Relaxed surfaces of Sr2SnSe3F2 (Pnma)

Miller indices refer to the conventional cell with roughly a = 6.1 Å, b = 19.5 Å, c = 6.1 Å. A slab's termination, or an adsorbate's site, needn't be the most stable one. Unless it was free, the lattice is the bulk crystal's, which may come from another functional.

A (011) slab (16 F, 24 Se, 8 Sn and 16 Sr atoms), relaxed in r2SCAN:
64
Lattice="6.1542 0 0 0 20.4148 0 0 0 26.2577" pbc="T T F"
Se 4.623 0.588 7.732
Se 4.608 10.796 7.732
Sr 1.557 9.742 8.169
Sr 1.52 19.949 8.169
Se 1.581 2.781 8.702
Se 1.496 12.989 8.702
F 0.161 7.985 8.924
F 2.919 7.958 8.949
F 0.158 18.165 8.949
F 2.916 18.192 8.924
Sn 5.152 2.67 9.036
Se 4.585 5.086 9.033
Sn 4.079 12.878 9.036
Se 4.646 15.294 9.033
Sr 1.514 6.177 9.852
Sr 1.563 16.385 9.852
Sr 4.633 8.676 10.541
Sr 4.598 18.884 10.541
Sn 2.143 2.122 11.152
Se 1.624 9.941 11.217
Sn 0.934 12.33 11.152
Se 1.453 20.149 11.217
Se 4.672 1.936 11.477
Se 4.559 12.143 11.477
F 3.063 6.994 11.678
F 6.145 6.984 11.706
F 0.014 17.201 11.678
F 3.086 17.192 11.706
Se 1.48 4.134 12.431
Se 1.597 14.341 12.431
Sr 4.589 5.25 12.647
Sr 4.642 15.457 12.647
Sr 1.565 7.777 13.611
Sr 1.512 17.984 13.611
Se 4.674 8.893 13.826
Se 4.557 19.1 13.826
F 0.009 6.043 14.552
F 3.091 6.033 14.58
F 3.068 16.25 14.552
F 6.141 16.24 14.58
Se 1.595 0.883 14.78
Se 1.482 11.091 14.78
Se 4.53 3.085 15.041
Se 4.701 13.293 15.041
Sn 5.22 0.697 15.105
Sn 4.011 10.904 15.105
Sr 1.521 4.351 15.717
Sr 1.556 14.558 15.717
Sr 4.64 6.85 16.406
Sr 4.591 17.057 16.406
Sn 2.075 0.149 17.222
Se 1.569 7.94 17.225
Sn 1.002 10.356 17.222
Se 1.508 18.148 17.225
F 5.993 5.042 17.334
F 3.236 5.069 17.309
F 3.238 15.249 17.334
F 5.996 15.277 17.309
Se 4.658 0.038 17.555
Se 4.573 10.246 17.555
Sr 4.597 3.285 18.088
Sr 4.634 13.492 18.088
Se 1.546 2.231 18.525
Se 1.531 12.438 18.525

A (011) slab with CO added as an adsorbate (1 C, 16 F, 1 O, 24 Se, 8 Sn and 16 Sr atoms), relaxed in r2SCAN with the first 32 atoms held:
66
Lattice="6.1542 0 0 0 20.4148 0 0 0 26.2577" pbc="T T F"
Se 4.623 0.588 6.482
Se 4.608 10.796 6.482
Sr 1.557 9.742 6.919
Sr 1.52 19.949 6.919
Se 1.581 2.781 7.452
Se 1.496 12.989 7.452
F 0.161 7.985 7.674
F 2.919 7.958 7.699
F 0.158 18.165 7.699
F 2.916 18.192 7.674
Sn 5.152 2.67 7.786
Se 4.585 5.086 7.783
Sn 4.079 12.878 7.786
Se 4.646 15.294 7.783
Sr 1.514 6.177 8.602
Sr 1.563 16.385 8.602
Sr 4.633 8.676 9.291
Sr 4.598 18.884 9.291
Sn 2.143 2.122 9.902
Sn 0.934 12.33 9.902
Se 1.624 9.941 9.967
Se 1.453 20.149 9.967
Se 4.672 1.936 10.227
Se 4.559 12.143 10.227
F 3.063 6.994 10.428
F 0.014 17.201 10.428
F 6.145 6.984 10.456
F 3.086 17.192 10.456
Se 1.48 4.134 11.181
Se 1.597 14.341 11.181
Sr 4.589 5.25 11.397
Sr 4.642 15.457 11.397
Sr 1.564 7.776 12.361
Sr 1.514 17.983 12.361
Se 4.673 8.897 12.579
Se 4.561 19.106 12.581
F 0.007 6.046 13.304
F 3.088 6.035 13.331
F 6.143 16.241 13.331
F 3.07 16.252 13.304
Se 1.597 0.901 13.543
Se 1.481 11.102 13.536
Se 4.527 3.089 13.799
Se 4.703 13.296 13.794
Sn 5.222 0.704 13.859
Sn 4.009 10.908 13.858
Sr 1.518 4.355 14.47
Sr 1.557 14.559 14.469
Sr 4.638 6.85 15.156
Sr 4.592 17.055 15.155
Sn 2.076 0.145 15.975
Se 1.569 7.946 15.98
Sn 1.004 10.362 15.975
Se 1.508 18.145 15.978
F 3.224 5.079 16.061
F 5.996 5.051 16.087
F 3.239 15.25 16.087
F 5.997 15.277 16.061
Se 4.658 0.029 16.307
Se 4.575 10.25 16.308
Sr 4.635 13.494 16.84
Sr 4.593 3.303 16.865
Se 1.543 2.204 17.311
Se 1.532 12.439 17.287
C 4.777 1.85 19.389
O 4.854 1.101 20.224

A (011) slab (16 F, 24 Se, 8 Sn and 16 Sr atoms), relaxed in HSE06+D4 with the first 32 atoms held:
64
Lattice="6.1542 0 0 0 20.4148 0 0 0 26.2577" pbc="T T F"
Se 4.623 0.588 6.482
Se 4.608 10.796 6.482
Sr 1.557 9.742 6.919
Sr 1.52 19.949 6.919
Se 1.581 2.781 7.452
Se 1.496 12.989 7.452
F 0.161 7.985 7.674
F 2.919 7.958 7.699
F 0.158 18.165 7.699
F 2.916 18.192 7.674
Sn 5.152 2.67 7.786
Se 4.585 5.086 7.783
Sn 4.079 12.878 7.786
Se 4.646 15.294 7.783
Sr 1.514 6.177 8.602
Sr 1.563 16.385 8.602
Sr 4.633 8.676 9.291
Sr 4.598 18.884 9.291
Sn 2.143 2.122 9.902
Sn 0.934 12.33 9.902
Se 1.624 9.941 9.967
Se 1.453 20.149 9.967
Se 4.672 1.936 10.227
Se 4.559 12.143 10.227
F 3.063 6.994 10.428
F 0.014 17.201 10.428
F 6.145 6.984 10.456
F 3.086 17.192 10.456
Se 1.48 4.134 11.181
Se 1.597 14.341 11.181
Sr 4.589 5.25 11.397
Sr 4.642 15.457 11.397
Sr 1.569 7.796 12.346
Sr 1.508 18.003 12.346
Se 4.679 8.927 12.542
Se 4.552 19.134 12.542
F 0.008 6.062 13.28
F 3.094 6.052 13.306
F 3.069 16.269 13.28
F 6.137 16.26 13.306
Se 1.611 0.943 13.406
Se 1.466 11.15 13.406
Se 4.523 3.091 13.737
Se 4.708 13.299 13.737
Sn 5.255 0.728 13.776
Sn 3.976 10.935 13.776
Sr 1.519 4.367 14.431
Sr 1.558 14.575 14.431
Sr 4.643 6.881 15.107
Sr 4.588 17.088 15.107
Sn 2.113 0.205 15.822
Se 1.568 8.016 15.837
Sn 0.964 10.412 15.822
Se 1.509 18.224 15.837
F 3.234 5.103 16.013
F 5.993 5.071 16.042
F 3.238 15.279 16.042
F 5.997 15.31 16.013
Se 4.675 0.08 16.213
Se 4.556 10.287 16.213
Sr 4.593 3.315 16.759
Sr 4.639 13.523 16.759
Se 1.55 2.256 17.137
Se 1.527 12.463 17.137

A (011) slab with CO added as an adsorbate (1 C, 16 F, 1 O, 24 Se, 8 Sn and 16 Sr atoms), relaxed in HSE06+D4 with the first 32 atoms held:
66
Lattice="6.1542 0 0 0 20.4148 0 0 0 26.2577" pbc="T T F"
Se 4.623 0.588 6.482
Se 4.608 10.796 6.482
Sr 1.557 9.742 6.919
Sr 1.52 19.949 6.919
Se 1.581 2.781 7.452
Se 1.496 12.989 7.452
F 0.161 7.985 7.674
F 2.919 7.958 7.699
F 0.158 18.165 7.699
F 2.916 18.192 7.674
Sn 5.152 2.67 7.786
Se 4.585 5.086 7.783
Sn 4.079 12.878 7.786
Se 4.646 15.294 7.783
Sr 1.514 6.177 8.602
Sr 1.563 16.385 8.602
Sr 4.633 8.676 9.291
Sr 4.598 18.884 9.291
Sn 2.143 2.122 9.902
Sn 0.934 12.33 9.902
Se 1.624 9.941 9.967
Se 1.453 20.149 9.967
Se 4.672 1.936 10.227
Se 4.559 12.143 10.227
F 3.063 6.994 10.428
F 0.014 17.201 10.428
F 6.145 6.984 10.456
F 3.086 17.192 10.456
Se 1.48 4.134 11.181
Se 1.597 14.341 11.181
Sr 4.589 5.25 11.397
Sr 4.642 15.457 11.397
Sr 1.566 7.798 12.347
Sr 1.511 18.005 12.345
Se 4.677 8.93 12.538
Se 4.557 19.139 12.536
F 0.007 6.065 13.275
F 3.092 6.054 13.303
F 3.07 16.273 13.274
F 6.138 16.262 13.302
Se 1.615 0.953 13.424
Se 1.464 11.155 13.42
Se 4.521 3.092 13.735
Se 4.71 13.301 13.73
Sn 5.257 0.731 13.774
Sn 3.975 10.937 13.774
Sr 1.52 4.37 14.432
Sr 1.555 14.578 14.429
Sr 4.642 6.88 15.104
Sr 4.588 17.088 15.102
Sn 2.115 0.195 15.828
Se 1.565 8.014 15.838
Sn 0.966 10.411 15.832
Se 1.513 18.213 15.835
F 3.232 5.105 16.011
F 5.996 5.075 16.037
F 3.238 15.276 16.037
F 5.99 15.305 16.01
Se 4.679 0.06 16.204
Se 4.555 10.286 16.21
Sr 4.596 3.317 16.774
Sr 4.632 13.514 16.752
Se 1.553 2.226 17.172
Se 1.525 12.46 17.152
C 4.801 1.754 19.247
O 4.888 0.972 20.045

A (001) slab (16 F, 24 Se, 8 Sn and 16 Sr atoms), relaxed in r2SCAN:
64
Lattice="6.1542 0 0 0 19.4694 0 0 0 27.8312" pbc="T T F"
Se 4.611 2.514 7.449
Se 4.611 7.22 7.449
Se 1.574 4.867 7.833
Sn 5.133 4.867 8.134
Sr 1.509 1.567 8.213
Sr 1.509 8.167 8.213
F 2.91 0.133 9.442
F 2.91 9.602 9.442
F 0.148 0.117 9.481
F 0.148 9.618 9.481
Sn 2.151 4.867 10.39
Se 4.639 12.283 10.474
Se 4.639 16.921 10.474
Se 4.682 4.867 10.678
Se 1.491 14.602 10.742
Sr 4.588 1.239 10.823
Sr 4.588 8.495 10.823
Sr 1.558 11.064 10.901
Sr 1.558 18.14 10.901
Se 1.451 2.603 11.068
Se 1.451 7.131 11.068
Sn 4.054 14.602 11.158
F 0.013 0.019 12.399
F 3.079 0.015 12.428
F 0.013 9.715 12.399
F 3.079 9.72 12.428
Sn 0.937 14.602 13.267
Se 4.564 14.602 13.705
Sr 4.641 11.108 13.815
Sr 4.641 18.096 13.815
Se 4.557 2.565 13.868
Se 4.557 7.17 13.868
Sr 1.513 1.373 14.017
Sr 1.513 8.362 14.017
Se 1.598 12.299 13.963
Se 1.598 16.905 13.963
Se 1.59 4.867 14.126
Sn 5.218 4.867 14.564
F 3.076 9.749 15.403
F 6.141 9.754 15.432
F 3.076 19.455 15.403
F 6.141 19.45 15.432
Sn 2.101 4.867 16.673
Se 4.703 12.338 16.763
Se 4.703 16.866 16.763
Sr 4.597 1.33 16.93
Sr 4.597 8.405 16.93
Sr 1.566 10.974 17.008
Sr 1.566 18.23 17.008
Se 4.663 4.867 17.089
Se 1.472 14.602 17.153
Se 1.515 2.548 17.357
Se 1.515 7.187 17.357
Sn 4.004 14.602 17.441
F 6.006 9.852 18.35
F 6.006 19.352 18.35
F 3.244 9.868 18.389
F 3.244 19.336 18.389
Sr 4.645 11.302 19.618
Sr 4.645 17.902 19.618
Sn 1.021 14.602 19.697
Se 4.58 14.602 19.999
Se 1.543 12.249 20.383
Se 1.543 16.955 20.383

A (131) slab (24 F, 36 Se, 12 Sn and 24 Sr atoms), relaxed in r2SCAN:
96
Lattice="8.6936 0 0 4.3178 23.4331 0 0 0 26.3934" pbc="T T F"
Se 7.825 8.613 7.493
Se 3.186 8.118 7.718
Se 3.271 16.315 8.048
Se 7.582 16.341 8.08
Se 5.497 4.659 8.261
Se 1.035 4.781 8.469
Sn 9.547 7.295 8.655
F 3.261 12.86 8.831
F 5.441 1.374 8.937
F 7.619 12.913 8.859
F 1.119 1.399 8.962
Sn 4.625 6.728 9.295
Sr 5.422 14.013 9.35
Sr 9.784 14.072 9.354
Sr 3.284 2.767 9.545
Sr 7.626 2.712 9.581
Sr 3.252 10.629 9.897
Sr 7.663 10.642 9.867
Sn 11.884 17.874 9.916
Sn 7.739 17.817 9.992
Sr 5.417 22.729 10.024
Sr 9.751 22.745 10.037
Se 11.922 20.392 10.286
F 5.441 11.78 10.425
Se 7.568 20.318 10.408
F 9.825 11.845 10.464
F 7.622 0.175 10.632
F 3.257 0.156 10.668
Se 5.496 8.496 10.895
Se 9.783 8.466 10.961
Se 3.226 5.527 11.291
Se 7.522 5.454 11.378
Se 9.827 17.287 11.449
Se 5.363 17.414 11.44
Se 7.622 14.129 11.741
Se 3.257 14.055 11.783
Se 1.179 2.312 12.051
Se 5.452 2.288 12.141
F 3.278 10.734 12.347
F 7.605 10.719 12.365
F 5.435 22.47 12.444
F 9.784 22.471 12.446
Sn 5.309 4.794 12.539
Sr 5.451 11.853 13.043
Sn 9.016 4.396 13.136
Sr 9.786 11.853 13.069
Sr 9.786 20.059 13.125
Sr 7.648 0.168 13.208
Sr 5.441 20.089 13.185
Sr 3.303 0.198 13.268
Sr 3.303 8.405 13.324
Sn 4.073 15.861 13.257
Sr 7.638 8.404 13.351
Sn 7.78 15.463 13.854
F 7.622 21.22 13.947
F 11.971 21.22 13.949
F 5.483 9.538 14.029
F 9.811 9.524 14.047
Se 11.91 17.946 14.343
Se 7.637 17.97 14.253
Se 9.832 6.202 14.611
Se 5.467 6.129 14.653
Se 3.262 2.97 14.944
Se 7.726 2.843 14.953
Se 5.567 14.803 15.016
Se 9.863 14.73 15.103
Se 3.305 11.791 15.432
Se 7.593 11.761 15.498
F 9.832 20.101 15.725
F 5.466 20.083 15.762
F 3.264 8.413 15.93
F 7.648 8.478 15.969
Se 9.839 23.372 15.985
Se 5.485 23.298 16.107
Sn 5.35 2.44 16.402
Sr 7.656 20.945 16.357
Sr 11.989 20.962 16.37
Sn 1.205 2.384 16.478
Sr 5.426 9.615 16.526
Sr 9.837 9.629 16.497
Sr 5.463 17.545 16.812
Sr 9.805 17.491 16.848
Sr 3.304 6.185 17.039
Sr 7.666 6.245 17.043
Sn 8.463 13.53 17.099
F 11.97 18.858 17.432
F 5.47 7.345 17.534
F 7.647 18.884 17.456
F 9.828 7.397 17.562
Sn 3.542 12.962 17.739
Se 3.36 15.476 17.924
Se 7.591 15.598 18.133
Se 1.124 3.942 18.346
Se 5.507 3.916 18.314
Se 9.903 12.139 18.675
Se 5.264 11.644 18.9

A (111) slab (24 F, 36 Se, 12 Sn and 24 Sr atoms), relaxed in r2SCAN with the first 42 atoms held:
96
Lattice="8.6936 0 0 4.3372 19.9487 0 0 0 29.3178" pbc="T T F"
Se 7.641 19.836 11.942
Se 5.544 9.846 12.012
Se 11.882 19.813 12.046
Se 9.785 9.823 12.116
Sn 4.667 12.141 12.443
Sn 8.422 2.125 12.632
Se 3.304 4.443 12.959
Se 5.544 14.401 13.029
Se 7.545 4.419 13.063
Se 9.785 14.378 13.133
Sn 3.385 1.974 13.307
F 5.481 6.885 13.586
F 9.816 6.914 13.581
F 7.608 16.855 13.604
F 11.966 16.879 13.622
Sr 3.323 8.203 13.891
Sr 7.634 8.196 13.926
Sr 5.455 18.186 13.855
Sr 9.766 18.178 13.89
Se 3.269 11.667 14.566
Se 7.538 11.65 14.642
Se 1.214 1.668 14.676
Se 5.483 1.651 14.752
Sr 1.118 5.123 15.392
Sr 5.428 5.115 15.427
Sr 3.323 15.089 15.428
Sr 7.634 15.081 15.463
F 3.271 6.434 15.732
F 7.629 6.405 15.737
F 5.481 16.412 15.713
F 9.816 16.388 15.696
Sn 5.367 11.345 16.011
Se 11.997 18.889 16.185
Se 9.901 8.899 16.255
Se 7.545 18.866 16.288
Se 5.448 8.876 16.358
Sn 9.024 11.194 16.686
Sn 4.084 1.177 16.874
Se 7.66 3.495 17.202
Se 3.207 3.472 17.305
Se 9.901 13.454 17.272
Se 5.448 13.431 17.375
Se 7.626 0.719 7.694
Se 3.265 0.762 7.717
Se 3.231 5.256 8.618
Se 7.617 5.286 8.593
Sn 3.578 2.866 8.896
Sn 7.58 2.852 8.916
F 5.478 8.038 9.536
F 9.825 8.008 9.518
F 11.977 17.713 9.592
F 7.617 17.755 9.601
Sr 5.408 19.143 9.692
Sr 9.801 19.169 9.659
Sr 3.293 8.99 9.939
Sr 7.675 9.072 9.889
Se 7.818 12.672 9.917
Se 3.225 12.595 10.335
Se 1.07 2.572 10.476
Se 5.518 2.538 10.564
Sr 5.48 5.933 11.014
Sr 9.758 5.954 11.065
Sr 7.66 16.029 11.273
Sr 11.972 16.072 11.335
F 3.284 7.253 11.522
F 7.616 7.309 11.503
F 5.463 17.238 11.461
F 9.813 17.269 11.46
Sn 9.602 12.33 11.593
Sn 7.844 0.988 17.725
F 9.83 6.009 17.814
F 5.468 6.066 17.796
F 7.626 16.029 17.857
F 11.97 15.998 17.858
Sr 5.429 17.239 18.045
Sr 9.81 17.196 17.983
Sr 3.271 7.385 18.304
Sr 7.687 7.364 18.253
Se 7.682 10.747 18.842
Se 3.234 10.781 18.753
Se 5.526 0.723 18.983
Se 0.933 0.646 19.401
Sr 1.077 4.247 19.429
Sr 5.458 4.328 19.378
Sr 7.681 14.125 19.626
Sr 3.288 14.099 19.659
F 5.472 15.512 19.716
F 9.805 15.555 19.725
F 3.274 5.28 19.782
F 7.62 5.311 19.8
Sn 5.174 10.452 20.422
Sn 9.865 10.466 20.402
Se 9.828 8.032 20.725
Se 5.521 8.063 20.7
Se 5.486 12.557 21.6
Se 9.819 12.6 21.624
